Relaxed structures: Fm-3m CaTe(100) on Ia-3 Lu2O3(100)

5 cells of CaTe(100) on 1 of Lu2O3(100), with [031] along [001]; the film is strained by +1.8% and +1.8% in the plane and −0.4% along its normal. The learned potential PET-MAD placed the film on the substrate, for up to three pairs of terminations. DFT then relaxed up to 6 Å on each side of the interface, with the rest of the substrate held and the rest of the film rigid, and the same atoms of each slab alone.

The interface (30 Ca, 64 Lu, 96 O and 30 Te atoms), relaxed in r2SCAN+rVV10:
220
Lattice="10.2395 0 0 0 10.2395 0 0 0 53.76" pbc="T T F"
O 8.641 6.395 6.968
Lu 4.771 7.437 8.174
Lu 9.754 7.615 8.175
Lu 7.916 5.096 8.424
Lu 2.535 0.127 8.51
O 1.357 8.552 8.906
O 3.85 1.578 9.144
O 6.37 6.756 9.124
O 9.248 3.618 9.183
O 3.634 6.191 9.232
O 4.071 9.027 9.268
O 8.786 9.011 9.258
O 6.956 0.855 9.396
O 6.459 3.995 9.613
O 1.242 1.13 9.705
O 9.104 6.34 9.74
Lu 5.287 0.431 10.399
Lu 7.758 2.461 10.358
Lu 5.215 5.334 10.587
Lu 2.547 7.615 10.573
Lu 7.63 7.798 10.613
Lu 10.178 9.929 10.578
Lu 2.668 2.428 10.669
Lu 10.121 4.731 10.724
O 4.031 3.875 11.631
O 1.131 6.339 11.579
O 6.14 9.032 11.626
O 9.194 1.216 11.663
O 6.685 6.244 11.946
O 1.57 9.105 11.886
O 3.576 1.097 11.961
O 6.373 1.624 12.033
O 1.256 3.55 11.956
O 8.688 4.011 12.007
O 3.877 6.683 12.048
O 8.98 8.693 12.097
Lu 7.64 0.053 12.828
Lu 2.584 5.116 12.838
Lu 4.822 2.536 13.179
Lu 9.899 2.548 13.186
Lu 0.331 7.689 13.17
Lu 5.445 7.681 13.169
Lu 7.667 5.125 13.525
Lu 2.564 10.225 13.506
O 1.23 1.562 14.311
O 6.349 3.558 14.311
O 9.01 6.682 14.311
O 3.89 8.678 14.311
O 8.678 1.11 14.431
O 3.558 4.01 14.431
O 1.562 6.229 14.431
O 6.682 9.13 14.431
O 4.01 1.23 14.764
O 9.13 3.89 14.764
O 6.229 6.349 14.764
O 1.11 9.01 14.764
Lu 0 0.339 15.762
Lu 2.56 2.56 15.762
Lu 7.68 2.56 15.762
Lu 5.12 4.78 15.762
Lu 0 5.459 15.762
Lu 2.56 7.68 15.762
Lu 7.68 7.68 15.762
Lu 5.12 9.9 15.762
O 6.229 1.23 16.759
O 1.11 3.89 16.759
O 4.01 6.349 16.759
O 9.13 9.01 16.759
O 1.562 1.11 17.092
O 6.682 4.01 17.092
O 8.678 6.229 17.092
O 3.558 9.13 17.092
O 9.01 1.562 17.212
O 3.89 3.558 17.212
O 1.23 6.682 17.212
O 6.349 8.678 17.212
Lu 7.68 0 17.982
Lu 2.56 5.12 17.982
Lu 0.339 2.56 18.321
Lu 5.459 2.56 18.321
Lu 4.78 7.68 18.321
Lu 9.9 7.68 18.321
Lu 2.56 0 18.661
Lu 7.68 5.12 18.661
O 3.89 1.562 19.431
O 9.01 3.558 19.431
O 6.349 6.682 19.431
O 1.23 8.678 19.431
O 6.682 1.11 19.551
O 1.562 4.01 19.551
O 3.558 6.229 19.551
O 8.678 9.13 19.551
O 1.11 1.23 19.883
O 6.229 3.89 19.883
O 9.13 6.349 19.883
O 4.01 9.01 19.883
Lu 5.12 0.339 20.881
Lu 2.56 2.56 20.881
Lu 7.68 2.56 20.881
Lu 0 4.78 20.881
Lu 5.12 5.459 20.881
Lu 2.56 7.68 20.881
Lu 7.68 7.68 20.881
Lu 0 9.9 20.881
O 9.13 1.23 21.879
O 4.01 3.89 21.879
O 1.11 6.349 21.879
O 6.229 9.01 21.879
O 3.558 1.11 22.212
O 8.678 4.01 22.212
O 6.682 6.229 22.211
O 1.562 9.13 22.211
O 6.349 1.562 22.332
O 1.23 3.558 22.332
O 3.89 6.682 22.332
O 9.01 8.678 22.332
Lu 7.677 0.024 23.08
Lu 2.575 5.103 23.08
Lu 4.763 2.554 23.448
Lu 9.907 2.558 23.442
Lu 0.359 7.71 23.443
Lu 5.422 7.701 23.421
Lu 7.666 5.117 23.78
Lu 2.567 10.235 23.801
O 6.331 3.58 24.48
O 8.684 1.125 24.647
O 1.253 1.574 24.588
O 1.607 6.245 24.616
O 3.882 8.676 24.598
O 6.631 9.178 24.637
O 3.52 3.977 24.703
O 9.03 6.665 24.656
O 4.023 1.219 25.034
O 9.122 3.892 24.994
O 6.21 6.381 24.972
O 1.118 9.032 25.007
Lu 0.157 5.448 25.865
Lu 7.621 7.829 25.852
Lu 0 0.37 26.002
Lu 7.651 2.58 25.956
Lu 5.075 4.85 25.985
Lu 2.592 2.502 26.085
Lu 2.557 7.69 26.099
Lu 5.04 9.88 26.105
O 8.982 9.124 26.793
O 1.125 3.865 26.93
O 6.258 1.212 27.121
O 3.945 6.299 27.091
O 6.627 4.03 27.15
O 1.117 6.621 27.327
O 6.372 8.649 27.344
O 3.535 9.081 27.417
O 1.464 1.155 27.485
O 8.942 1.616 27.462
O 3.858 3.527 27.591
Lu 7.735 10.09 28.09
Lu 2.394 5.183 28.187
Lu 5.612 2.78 28.436
Lu 0.262 2.602 28.504
Ca 4.986 7.678 28.724
Ca 2.222 9.825 29.024
O 1.158 4.186 29.657
Te 4.727 0.746 30.51
Te 7.407 4.02 30.519
Te 8.106 8.328 30.525
Ca 10.064 5.751 30.693
Te 2.917 6.741 30.809
Te 0.554 1.144 31.1
Ca 2.672 3.406 31.158
Ca 7.741 1.083 31.364
Ca 6.79 4.335 33.918
Te 9.936 5.221 33.862
Ca 4.596 0.067 34.034
Te 3.674 3.23 34.049
Ca 8.778 8.296 34.004
Ca 2.756 6.393 34.076
Te 5.77 7.326 34.086
Te 7.689 1.171 34.248
Ca 0.587 2.049 34.159
Te 1.607 9.294 34.158
Te 4.708 0.136 37.234
Ca 7.78 1.159 37.234
Te 0.612 2.183 37.234
Ca 3.684 3.207 37.234
Te 6.756 4.231 37.234
Ca 9.828 5.255 37.234
Te 2.66 6.279 37.234
Ca 5.732 7.303 37.234
Te 8.804 8.327 37.234
Ca 1.636 9.351 37.234
Ca 4.708 0.136 40.4
Te 7.78 1.159 40.4
Ca 0.612 2.183 40.4
Te 3.684 3.207 40.4
Ca 6.756 4.231 40.4
Te 9.828 5.255 40.4
Ca 2.66 6.279 40.4
Te 5.732 7.303 40.4
Ca 8.804 8.327 40.4
Te 1.636 9.351 40.4
Te 4.716 0.134 43.539
Te 0.621 2.182 43.539
Te 6.764 4.23 43.539
Te 2.668 6.278 43.539
Te 8.812 8.326 43.539
Ca 7.793 1.156 43.587
Ca 3.697 3.204 43.587
Ca 9.84 5.252 43.587
Ca 5.745 7.3 43.587
Ca 1.649 9.348 43.587
Ca 4.71 0.14 46.615
Ca 0.614 2.188 46.615
Ca 6.758 4.236 46.615
Ca 2.662 6.284 46.615
Ca 8.806 8.332 46.615
Te 7.778 1.165 46.772
Te 3.683 3.213 46.772
Te 9.826 5.261 46.772
Te 5.731 7.309 46.772
Te 1.635 9.357 46.772

The strained slab of Fm-3m CaTe(100) alone (30 Ca and 30 Te atoms), relaxed in r2SCAN+rVV10:
60
Lattice="10.2395 0 0 0 10.2395 0 0 0 30.24" pbc="T T F"
Te 4.691 0.156 7.168
Te 0.594 2.203 7.168
Te 6.738 4.25 7.168
Te 2.644 6.301 7.167
Te 8.787 8.347 7.169
Ca 7.764 1.177 7.33
Ca 3.669 3.226 7.327
Ca 9.816 5.271 7.327
Ca 5.718 7.319 7.326
Ca 1.619 9.369 7.326
Ca 4.692 0.154 10.346
Ca 0.597 2.202 10.347
Ca 6.74 4.25 10.347
Ca 2.645 6.298 10.346
Ca 8.788 8.345 10.347
Te 7.762 1.18 10.4
Te 3.666 3.228 10.399
Te 9.81 5.276 10.398
Te 5.714 7.324 10.399
Te 1.618 9.372 10.398
Te 4.692 0.154 13.536
Ca 7.763 1.178 13.536
Te 0.596 2.202 13.536
Ca 3.668 3.226 13.536
Te 6.739 4.25 13.536
Ca 9.811 5.274 13.536
Te 2.644 6.298 13.536
Ca 5.715 7.322 13.536
Te 8.787 8.346 13.536
Ca 1.62 9.37 13.536
Ca 4.692 0.154 16.701
Te 7.763 1.178 16.701
Ca 0.596 2.202 16.701
Te 3.668 3.226 16.701
Ca 6.739 4.25 16.701
Te 9.811 5.274 16.701
Ca 2.644 6.298 16.701
Te 5.715 7.322 16.701
Ca 8.787 8.346 16.701
Te 1.62 9.37 16.701
Te 4.7 0.153 19.841
Te 0.604 2.201 19.841
Te 6.748 4.249 19.841
Te 2.652 6.297 19.841
Te 8.796 8.345 19.841
Ca 7.776 1.175 19.888
Ca 3.68 3.223 19.888
Ca 9.824 5.271 19.888
Ca 5.728 7.319 19.888
Ca 1.633 9.367 19.888
Ca 4.694 0.159 22.916
Ca 0.598 2.207 22.916
Ca 6.742 4.255 22.916
Ca 2.646 6.303 22.916
Ca 8.79 8.351 22.916
Te 7.762 1.184 23.073
Te 3.666 3.232 23.073
Te 9.81 5.28 23.073
Te 5.714 7.328 23.073
Te 1.619 9.376 23.073

The interface (30 Ca, 64 Lu, 96 O and 30 Te atoms), relaxed in r2SCAN+rVV10:
220
Lattice="10.2395 0 0 0 10.2395 0 0 0 53.76" pbc="T T F"
O 6.517 3.846 6.639
O 8.832 6.405 6.636
Lu 7.676 5.127 7.779
Lu 5.659 2.553 7.872
Lu 9.704 7.688 7.875
Lu 2.559 0.004 8.265
O 3.798 1.747 8.66
O 1.325 8.504 8.66
O 6.686 1.093 8.948
O 9.054 3.707 8.932
O 6.299 6.54 8.929
O 8.674 9.147 8.947
O 1.27 1.055 9.439
O 3.849 9.192 9.44
O 6.228 3.75 9.478
O 9.127 6.491 9.476
Lu 7.818 2.479 10.171
Lu 7.538 7.766 10.169
Lu 5.226 0.359 10.281
Lu 10.132 9.886 10.281
Lu 2.593 2.447 10.366
Lu 9.99 4.841 10.397
Lu 5.369 5.402 10.397
Lu 2.527 7.798 10.366
O 3.978 3.891 11.317
O 1.143 6.353 11.316
O 9.189 1.201 11.363
O 6.17 9.043 11.363
O 3.575 1.12 11.645
O 1.203 3.571 11.613
O 3.92 6.671 11.612
O 1.545 9.122 11.645
O 8.62 3.979 11.727
O 6.742 6.266 11.725
O 6.389 1.565 11.793
O 8.974 8.679 11.792
Lu 2.561 5.123 12.504
Lu 7.679 0.001 12.574
Lu 4.814 2.562 12.884
Lu 9.9 2.554 12.892
Lu 0.304 7.681 12.884
Lu 5.458 7.688 12.891
Lu 2.559 0 13.238
Lu 7.678 5.121 13.279
O 1.23 1.562 14.026
O 6.349 3.558 14.026
O 9.01 6.682 14.026
O 3.89 8.678 14.026
O 8.678 1.11 14.147
O 3.558 4.01 14.147
O 1.562 6.229 14.147
O 6.682 9.13 14.147
O 4.01 1.23 14.479
O 9.13 3.89 14.479
O 6.229 6.349 14.479
O 1.11 9.01 14.479
Lu 0 0.339 15.477
Lu 2.56 2.56 15.477
Lu 7.68 2.56 15.477
Lu 5.12 4.78 15.477
Lu 0 5.459 15.477
Lu 2.56 7.68 15.477
Lu 7.68 7.68 15.477
Lu 5.12 9.9 15.477
O 6.229 1.23 16.475
O 1.11 3.89 16.475
O 4.01 6.349 16.475
O 9.13 9.01 16.475
O 1.562 1.11 16.807
O 6.682 4.01 16.807
O 8.678 6.229 16.807
O 3.558 9.13 16.807
O 9.01 1.562 16.927
O 3.89 3.558 16.927
O 1.23 6.682 16.927
O 6.349 8.678 16.927
Lu 7.68 0 17.697
Lu 2.56 5.12 17.697
Lu 0.339 2.56 18.037
Lu 5.459 2.56 18.037
Lu 4.78 7.68 18.037
Lu 9.9 7.68 18.037
Lu 2.56 0 18.376
Lu 7.68 5.12 18.376
O 3.89 1.562 19.146
O 9.01 3.558 19.146
O 6.349 6.682 19.146
O 1.23 8.678 19.146
O 6.682 1.11 19.266
O 1.562 4.01 19.266
O 3.558 6.229 19.266
O 8.678 9.13 19.266
O 1.11 1.23 19.598
O 6.229 3.89 19.598
O 9.13 6.349 19.598
O 4.01 9.01 19.598
Lu 5.12 0.339 20.596
Lu 2.56 2.56 20.596
Lu 7.68 2.56 20.596
Lu 0 4.78 20.596
Lu 5.12 5.459 20.596
Lu 2.56 7.68 20.596
Lu 7.68 7.68 20.596
Lu 0 9.9 20.596
O 9.13 1.23 21.594
O 4.01 3.89 21.594
O 1.11 6.349 21.594
O 6.229 9.01 21.594
O 3.558 1.11 21.927
O 8.678 4.01 21.927
O 6.682 6.229 21.927
O 1.562 9.13 21.927
O 6.349 1.562 22.047
O 1.23 3.558 22.047
O 3.89 6.682 22.047
O 9.01 8.678 22.047
Lu 7.68 0.001 22.782
Lu 2.56 5.12 22.768
Lu 4.769 2.548 23.162
Lu 9.929 2.558 23.167
Lu 0.352 7.691 23.162
Lu 5.431 7.681 23.166
Lu 2.56 0 23.496
Lu 7.681 5.119 23.56
O 1.25 1.553 24.268
O 3.501 3.976 24.315
O 1.621 6.263 24.317
O 3.87 8.685 24.268
O 8.695 1.092 24.364
O 6.31 3.583 24.424
O 9.053 6.655 24.423
O 6.665 9.148 24.361
O 4.054 1.206 24.692
O 9.089 3.871 24.74
O 6.274 6.368 24.737
O 1.065 9.033 24.693
Lu 7.693 2.384 25.625
Lu 4.876 4.837 25.622
Lu 0.248 5.402 25.628
Lu 7.67 7.856 25.619
Lu 0.065 0.344 25.761
Lu 2.657 2.476 25.829
Lu 2.464 7.763 25.832
Lu 5.056 9.893 25.758
O 6.41 1.043 26.643
O 1.136 3.781 26.587
O 3.988 6.458 26.583
O 8.953 9.192 26.646
O 1.527 1.133 27.084
O 3.906 3.692 27.055
O 1.223 6.543 27.062
O 3.595 9.105 27.086
O 8.954 1.704 27.211
O 6.405 8.533 27.198
Lu 7.678 10.236 27.869
Lu 2.571 5.117 28.039
Lu 4.689 7.734 28.145
Lu 0.441 2.503 28.15
O 1.198 4.065 29.283
O 3.974 6.151 29.275
Te 9.646 0.931 30.792
Te 5.807 9.31 30.757
Te 7.726 5.117 31.111
Ca 2.6 0 31.216
Te 3.677 2.894 31.319
Ca 0.656 4.298 31.279
Ca 4.552 5.923 31.264
Te 1.536 7.337 31.318
Ca 8.79 8.07 31.341
Ca 6.665 2.166 31.35
Ca 9.794 1.029 34.345
Ca 7.727 5.118 34.336
Te 6.747 2.006 34.409
Ca 3.631 3.062 34.392
Te 0.545 4.071 34.431
Te 4.671 6.165 34.424
Ca 1.586 7.173 34.392
Te 8.706 8.227 34.405
Ca 5.661 9.205 34.351
Te 2.609 10.236 34.372
Te 9.777 1.02 37.545
Ca 6.705 2.044 37.545
Te 3.633 3.068 37.545
Ca 0.561 4.092 37.545
Te 7.729 5.116 37.545
Ca 4.657 6.14 37.545
Te 1.585 7.164 37.545
Ca 8.753 8.188 37.545
Te 5.681 9.212 37.545
Ca 2.609 10.236 37.545
Ca 9.777 1.02 40.712
Te 6.705 2.044 40.712
Ca 3.633 3.068 40.712
Te 0.561 4.092 40.712
Ca 7.729 5.116 40.712
Te 4.657 6.14 40.712
Ca 1.585 7.164 40.712
Te 8.753 8.188 40.712
Ca 5.681 9.212 40.712
Te 2.609 10.236 40.712
Ca 2.622 -0.001 43.898
Te 9.785 1.022 43.851
Ca 6.718 2.047 43.898
Te 3.642 3.07 43.851
Ca 0.574 4.095 43.898
Te 7.737 5.117 43.851
Ca 4.67 6.143 43.898
Te 1.594 7.165 43.851
Ca 8.766 8.191 43.898
Te 5.69 9.213 43.851
Ca 9.779 1.016 46.926
Ca 3.635 3.064 46.926
Ca 7.731 5.111 46.926
Ca 1.588 7.159 46.926
Ca 5.683 9.207 46.926
Te 6.704 2.038 47.083
Te 0.56 4.086 47.083
Te 4.656 6.134 47.083
Te 8.752 8.182 47.083
Te 2.608 10.23 47.083
